Relaxed crystal structures

GeB4Se4 (I-4), relaxed in r2SCAN+rVV10:
{"group": "I-4", "cell": {"a": 7.603, "c": 4.84}, "sites": [["Ge", "2a", 0, 0, 0], ["B", "8g", 0.195, 0.1029, 0.2574], ["Se", "8g", 0.3976, 0.1971, 0.0092]]}

Al4GeSe3S (P1), relaxed in r2SCAN+rVV10:
{"group": "P1", "cell": {"a": 6.773, "b": 6.812, "c": 5.553, "alpha": 65.45, "beta": 65.41, "gamma": 79.91}, "sites": [["Ge", "1a", 0, 0, 0], ["Al", "1a", 0.3051, 0.908, 0.1419], ["Al", "1a", 0.7005, 0.0897, 0.3668], ["Al", "1a", 0.8994, 0.7091, 0.9352], ["Al", "1a", 0.0896, 0.3014, 0.5471], ["S", "1a", 0.5983, 0.8054, 0.8109], ["Se", "1a", 0.4094, 0.2134, 0.1883], ["Se", "1a", 0.7802, 0.4116, 0.4017], ["Se", "1a", 0.2116, 0.5948, 0.5945]]}

Be3Al2GeSe4 (C2), relaxed in r2SCAN+rVV10:
{"group": "I2", "cell": {"a": 8.506, "b": 5.374, "c": 8.535, "beta": 90.21}, "sites": [["Ge", "2a", 0, 0, 0], ["Al", "4c", 0.0898, 0.2921, 0.1876], ["Be", "4c", 0.7996, 0.8031, 0.1049], ["Be", "2b", 0, 0.7949, 0.5], ["Se", "4c", 0.1922, 1.0526, 0.4143], ["Se", "4c", 0.6076, 0.0613, 0.1916]]}

Ga4GeSe4 (I-4), relaxed in r2SCAN+rVV10:
{"group": "I-4", "cell": {"a": 8.804, "c": 5.594}, "sites": [["Ge", "2a", 0, 0, 0], ["Ga", "8g", 0.1944, 0.1017, 0.254], ["Se", "8g", 0.4039, 0.1872, -0.0033]]}
